Relaxed point defects in Tc6Ni3Pd5 (P-6)

Each is one defect in a periodic cell, named by the atoms that it adds and removes. Nearby atoms may have rearranged, and its site needn't be the most stable one. Unless it was free, the lattice is the bulk crystal's, which may come from another functional.

One Ni vacancy (Ni17Pd30Tc36), relaxed in r2SCAN:
83
Lattice="3.5976 -6.2312 8.5125 -7.1952 0 8.5125 -3.5976 -6.2312 -8.5125" pbc="T T T"
Tc -4.076 -7.663 -4.252
Tc -4.595 -5.099 -4.258
Tc -2.11 -5.931 -4.25
Pd -2.027 -10.029 -2.131
Tc -2.579 -7.37 -2.115
Tc -5.094 -6.537 -2.125
Pd -7.672 -5.69 -2.129
Tc -3.119 -4.777 -2.135
Pd -1.096 -2.976 -2.131
Tc -0.999 -11.331 0
Ni -1.564 -8.55 -0.001
Tc -4.09 -7.665 0
Ni -6.629 -6.887 0.002
Tc -9.31 -5.943 0.001
Tc -2.133 -5.923 0.001
Tc -4.59 -5.095 0
Ni -2.657 -3.275 -0.001
Tc -0.484 -1.436 0.001
Tc 0.482 -11.014 2.128
Pd -2.026 -10.027 2.13
Pd -4.693 -9.203 2.134
Pd -7.196 -8.307 2.132
Pd 0.01 -8.287 2.054
Tc -9.778 -7.374 2.134
Tc -2.579 -7.37 2.116
Tc -5.095 -6.537 2.128
Pd -7.671 -5.69 2.133
Pd -0.471 -5.698 2.11
Tc -3.12 -4.778 2.133
Pd -5.629 -3.8 2.129
Pd -1.093 -2.977 2.128
Pd -3.601 -2.077 2.125
Tc -1.494 -0.31 2.131
Ni 0.933 -9.503 4.236
Ni -1.5 -8.516 4.241
Ni 0.566 -6.896 4.238
Pd -3.595 -10.382 4.257
Ni -6.262 -9.504 4.275
Ni -8.693 -8.517 4.273
Tc -4.075 -7.661 4.253
Ni -6.627 -6.895 4.274
Tc -2.109 -5.932 4.252
Tc -4.595 -5.096 4.258
Pd -7.194 -4.154 4.261
Pd 0.005 -4.154 4.251
Ni -2.653 -3.281 4.258
Ni -5.113 -2.292 4.255
Ni -3.024 -0.657 4.256
Tc -6.714 -11.014 6.387
Pd -2.029 -10.027 6.383
Pd -4.69 -9.197 6.386
Pd -0.003 -8.306 6.383
Tc -2.581 -7.367 6.381
Tc -5.101 -6.54 6.368
Tc 2.101 -6.541 6.383
Pd -7.666 -5.699 6.404
Pd -0.473 -5.69 6.378
Tc -3.111 -4.783 6.387
Pd -5.625 -3.801 6.389
Pd -1.092 -2.975 6.382
Pd -3.598 -2.076 6.385
Tc -6.183 -1.144 6.384
Pd -7.185 -8.288 6.457
Pd -3.601 -10.386 8.512
Ni -6.22 -9.565 8.512
Ni -1.532 -8.52 8.512
Tc -4.105 -7.647 8.511
Ni 0.569 -6.886 8.511
Tc -2.113 -5.935 8.511
Tc -4.595 -5.097 8.512
Pd -7.192 -4.165 8.512
Pd -0.007 -4.161 8.514
Ni -2.655 -3.285 8.514
Ni -5.114 -2.293 8.514
Pd -4.689 -9.198 10.639
Tc -2.584 -7.368 10.639
Pd -0.474 -5.691 10.644
Tc -3.111 -4.781 10.639
Pd -5.624 -3.799 10.639
Tc -5.103 -6.54 10.654
Tc -4.079 -7.662 12.768
Tc -2.115 -5.93 12.766
Tc -4.596 -5.099 12.768
